Relaxed point defects in Zr7Pd13 (C2/m)

Each is one defect in a periodic cell, named by the atoms that it adds and removes. Nearby atoms may have rearranged, and its site needn't be the most stable one. Unless it was free, the lattice is the bulk crystal's, which may come from another functional.

One interstitial H atom (HPd26Zr14), relaxed in r2SCAN with the lattice free:
41
Lattice="0.0031 -6.9563 -0.0023 7.2274 6.9598 21.563 2.5731 8.7009 21.541" pbc="T T T"
Pd 0.683 -5.228 2.097
Pd 0.679 -1.738 2.117
Zr 2.122 1.745 6.363
Pd 2.816 -0.041 8.513
Pd 2.754 -3.453 8.661
Pd 3.425 -1.649 10.825
Zr 1.813 3.424 12.015
Zr 1.762 0.054 12.134
Pd 2.46 5.152 14.024
Pd 2.405 1.812 14.139
Pd 3.185 -0.028 16.186
Pd 3.165 3.524 16.265
Pd 5.778 3.507 17.302
Zr 3.85 1.736 18.346
Zr 3.841 5.235 18.369
Pd 4.523 3.475 20.458
Pd 4.514 6.967 20.476
Zr 2.581 1.745 21.532
Zr 2.579 5.219 21.529
Pd 5.297 1.741 22.614
Pd 5.292 5.219 22.617
Zr 5.97 3.468 24.72
Zr 5.966 6.962 24.734
Pd 4.031 5.199 25.787
Pd 4.019 8.71 25.822
Pd 6.647 5.192 26.818
Pd 6.629 8.711 26.889
Zr 4.714 6.936 27.896
Pd 7.381 3.528 29.02
Pd 7.405 6.899 28.964
Zr 8.048 8.688 30.977
Zr 8.011 5.215 31.065
H 7.838 6.981 32.064
Pd 6.204 10.352 32.263
Pd 7.06 12.114 34.423
Pd 7.008 8.766 34.537
Zr 7.69 6.949 36.723
Zr 7.675 10.47 36.735
Pd 8.371 8.686 38.792
Pd 9.137 10.427 40.962
Pd 9.127 13.94 40.987
